Relaxed structures: Pm-3m MgPd(111) on Fm-3m CoSi2(111)

3 cells of MgPd(111) on 4 of CoSi2(111), with [11-2] along [10-1]; the film is strained by −2.5% and −2.5% in the plane and +1.9% along its normal. The learned potential PET-MAD placed the film on the substrate, for up to three pairs of terminations. DFT then relaxed up to 6 Å on each side of the interface, with the rest of the substrate held and the rest of the film rigid, and the same atoms of each slab alone.

The interface (16 Co, 21 Mg, 21 Pd and 32 Si atoms), relaxed in r2SCAN+rVV10:
90
Lattice="7.5065 0 0 -3.7533 6.5009 0 0 0 38.4" pbc="T T F"
Si -0.005 2.168 7.203
Si 3.748 2.168 7.203
Si -1.882 5.418 7.203
Si 1.871 5.418 7.203
Co 1.873 3.248 7.821
Co 5.626 3.248 7.821
Co -0.004 6.499 7.821
Co 3.749 6.499 7.821
Si 1.873 1.083 8.597
Si 5.626 1.083 8.597
Si -0.004 4.333 8.597
Si 3.749 4.333 8.597
Si 3.75 0.002 10.121
Si 7.504 0.002 10.121
Si 1.874 3.252 10.121
Si 5.627 3.252 10.121
Co 1.87 1.084 10.894
Co 5.623 1.084 10.894
Co -0.007 4.334 10.894
Co 3.747 4.334 10.894
Si -0.003 2.168 11.661
Si 3.75 2.168 11.661
Si -1.88 5.418 11.661
Si 1.873 5.418 11.661
Si 1.898 1.073 13.187
Si 5.658 1.09 13.185
Si 0.019 4.33 13.198
Si 3.771 4.332 13.189
Co 3.769 2.155 13.947
Co 1.899 5.436 13.946
Co 0.035 2.153 13.97
Co -1.868 5.421 13.966
Si -1.859 3.247 14.687
Si 1.907 3.264 14.701
Si 0.009 6.5 14.726
Si -3.732 6.496 14.756
Si 0.024 2.15 16.233
Si 3.807 2.181 16.212
Si -1.89 5.4 16.239
Si 1.919 5.453 16.189
Co -1.828 3.241 16.955
Co 1.962 3.317 16.997
Co 0.01 6.486 17.044
Co 3.762 6.47 17.157
Si 1.9 1.19 17.49
Si 0.013 4.289 17.527
Si 5.612 1.114 17.7
Si 3.894 4.295 17.893
Pd 1.775 5.245 18.913
Pd 1.808 0.051 19.426
Pd 5.219 2.75 19.445
Mg 2.592 2.641 19.849
Mg 6.871 0.644 20.107
Mg -0.564 4.554 20.194
Pd 4.206 0.486 20.982
Pd 4.176 4.742 21.057
Pd 0.491 2.562 21.423
Mg 1.746 4.846 21.934
Mg 1.76 0.358 22.05
Mg 5.427 2.593 22.07
Pd 6.729 0.426 22.949
Pd 2.942 2.602 22.888
Pd -0.749 4.735 22.957
Mg 4.221 0.432 23.825
Mg 4.215 4.747 23.837
Mg 0.479 2.584 23.971
Pd 1.721 0.416 24.797
Pd 5.474 2.583 24.797
Pd 1.72 4.75 24.797
Mg 6.725 0.416 25.722
Mg 2.972 2.583 25.722
Mg -0.782 4.75 25.722
Pd 4.224 0.417 26.627
Pd 0.47 2.584 26.627
Pd 4.224 4.751 26.627
Mg 1.722 0.418 27.524
Mg 5.475 2.585 27.524
Mg 1.722 4.752 27.524
Pd 6.727 0.419 28.458
Pd 2.973 2.586 28.458
Pd -0.78 4.753 28.458
Mg 4.225 0.421 29.418
Mg 0.471 2.588 29.418
Mg 4.225 4.755 29.418
Pd 1.722 0.421 30.186
Pd 5.476 2.588 30.186
Pd 1.722 4.755 30.186
Mg 6.727 0.423 31.267
Mg 2.973 2.59 31.267
Mg -0.78 4.756 31.267

The strained slab of Pm-3m MgPd(111) alone (21 Mg and 21 Pd atoms), relaxed in r2SCAN+rVV10:
42
Lattice="7.5065 0 0 -3.7533 6.5009 0 0 0 25.6" pbc="T T F"
Pd 1.768 0.439 6.904
Pd 5.521 2.606 6.904
Pd 1.768 4.773 6.904
Mg 6.772 0.44 7.494
Mg 3.019 2.606 7.494
Mg -0.734 4.773 7.494
Pd 4.27 0.44 8.498
Pd 0.517 2.607 8.498
Pd 4.27 4.774 8.498
Mg 1.768 0.44 9.444
Mg 5.522 2.607 9.444
Mg 1.768 4.774 9.444
Pd 6.773 0.441 10.377
Pd 3.02 2.608 10.377
Pd -0.733 4.774 10.377
Mg 4.271 0.441 11.259
Mg 0.518 2.608 11.259
Mg 4.272 4.775 11.259
Pd 1.77 0.442 12.206
Pd 5.524 2.609 12.206
Pd 1.77 4.776 12.206
Mg 6.775 0.442 13.13
Mg 3.022 2.609 13.13
Mg -0.732 4.776 13.13
Pd 4.274 0.443 14.036
Pd 0.52 2.61 14.036
Pd 4.274 4.777 14.036
Mg 1.772 0.444 14.932
Mg 5.525 2.611 14.932
Mg 1.772 4.777 14.932
Pd 6.777 0.445 15.867
Pd 3.023 2.612 15.867
Pd -0.73 4.779 15.867
Mg 4.275 0.447 16.826
Mg 0.521 2.614 16.826
Mg 4.275 4.78 16.826
Pd 1.772 0.447 17.595
Pd 5.526 2.614 17.595
Pd 1.772 4.781 17.595
Mg 6.777 0.448 18.675
Mg 3.023 2.615 18.675
Mg -0.73 4.782 18.675

The interface (16 Co, 21 Mg, 21 Pd and 32 Si atoms), relaxed in r2SCAN+rVV10:
90
Lattice="7.5065 0 0 -3.7533 6.5009 0 0 0 38.4" pbc="T T F"
Si -0.005 2.168 7.337
Si 3.748 2.168 7.337
Si -1.882 5.418 7.337
Si 1.871 5.418 7.337
Co 1.873 3.248 7.954
Co 5.626 3.248 7.954
Co -0.004 6.499 7.954
Co 3.749 6.499 7.954
Si 1.873 1.083 8.731
Si 5.626 1.083 8.731
Si -0.004 4.333 8.731
Si 3.749 4.333 8.731
Si 3.75 0.002 10.254
Si 7.504 0.002 10.254
Si 1.874 3.252 10.254
Si 5.627 3.252 10.254
Co 1.87 1.084 11.027
Co 5.623 1.084 11.027
Co -0.007 4.334 11.027
Co 3.747 4.334 11.027
Si -0.003 2.168 11.794
Si 3.75 2.168 11.794
Si -1.88 5.418 11.794
Si 1.873 5.418 11.794
Si 1.898 1.075 13.324
Si 5.64 1.07 13.317
Si -0.004 4.334 13.32
Si 3.756 4.315 13.324
Co 3.781 2.141 14.108
Co 0.009 2.174 14.065
Co -1.873 5.409 14.099
Co 1.861 5.404 14.099
Si 1.904 3.235 14.84
Si 3.746 6.499 14.785
Si -1.872 3.25 14.861
Si -0.013 6.486 14.903
Si 0.005 2.157 16.302
Si 3.799 2.136 16.371
Si -1.931 5.418 16.367
Si 1.873 5.418 16.369
Co 7.431 0.038 17.058
Co 1.984 3.213 17.142
Co -1.843 3.261 17.203
Co -0.074 6.456 17.286
Si 0.139 4.236 17.601
Si 1.747 1.071 17.775
Si 5.541 1.077 17.829
Si 3.803 4.457 17.905
Mg 3.28 2.408 19.438
Mg -1.102 5.143 19.482
Mg 7.219 0.247 19.583
Pd 0.625 2.815 19.558
Pd 4.583 0.333 20.109
Pd 4.258 4.551 20.54
Mg 5.817 2.484 21.139
Mg 1.751 4.579 21.176
Mg 1.891 0.553 21.367
Pd 6.875 0.291 22.211
Pd -0.679 4.742 22.154
Pd 3.23 2.561 22.252
Mg 4.405 0.359 23.042
Mg 0.626 2.551 23.063
Mg 4.409 4.718 23.188
Pd 5.668 2.531 24.033
Pd 1.874 4.695 24.029
Pd 1.9 0.404 24.068
Mg 6.901 0.381 24.962
Mg 3.148 2.547 24.962
Mg -0.606 4.714 24.962
Pd 4.399 0.381 25.886
Pd 0.645 2.547 25.886
Pd 4.399 4.714 25.886
Mg 1.897 0.381 26.804
Mg 5.65 2.548 26.804
Mg 1.897 4.715 26.804
Pd 6.902 0.382 27.691
Pd 3.148 2.549 27.691
Pd -0.605 4.716 27.691
Mg 4.4 0.383 28.609
Mg 0.646 2.55 28.609
Mg 4.4 4.716 28.609
Pd 1.899 0.384 29.572
Pd 5.652 2.551 29.572
Pd 1.899 4.718 29.572
Mg 6.903 0.385 30.5
Mg 3.15 2.552 30.5
Mg -0.603 4.719 30.5
Pd 4.401 0.384 31.161
Pd 0.647 2.551 31.161
Pd 4.401 4.718 31.161

The strained slab of Pm-3m MgPd(111) alone (21 Mg and 21 Pd atoms), relaxed in r2SCAN+rVV10:
42
Lattice="7.5065 0 0 -3.7533 6.5009 0 0 0 25.6" pbc="T T F"
Mg 6.9 0.362 6.918
Mg 3.148 2.528 6.918
Mg -0.606 4.694 6.918
Pd 4.4 0.363 7.96
Pd 0.647 2.53 7.96
Pd 4.4 4.697 7.959
Mg 1.899 0.364 8.734
Mg 5.652 2.531 8.735
Mg 1.899 4.698 8.734
Pd 6.904 0.364 9.722
Pd 3.15 2.531 9.723
Pd -0.603 4.699 9.723
Mg 4.403 0.365 10.638
Mg 0.649 2.531 10.638
Mg 4.402 4.699 10.638
Pd 1.901 0.365 11.544
Pd 5.654 2.533 11.545
Pd 1.901 4.699 11.544
Mg 6.907 0.367 12.474
Mg 3.154 2.534 12.474
Mg -0.6 4.701 12.474
Pd 4.405 0.367 13.398
Pd 0.652 2.534 13.398
Pd 4.405 4.701 13.398
Mg 1.903 0.368 14.316
Mg 5.656 2.535 14.316
Mg 1.903 4.702 14.316
Pd 6.908 0.369 15.203
Pd 3.155 2.536 15.203
Pd -0.599 4.703 15.203
Mg 4.406 0.369 16.121
Mg 0.653 2.536 16.121
Mg 4.406 4.703 16.121
Pd 1.905 0.371 17.084
Pd 5.658 2.538 17.084
Pd 1.905 4.705 17.084
Mg 6.909 0.372 18.012
Mg 3.156 2.539 18.012
Mg -0.597 4.706 18.012
Pd 4.407 0.371 18.673
Pd 0.653 2.538 18.673
Pd 4.407 4.705 18.673
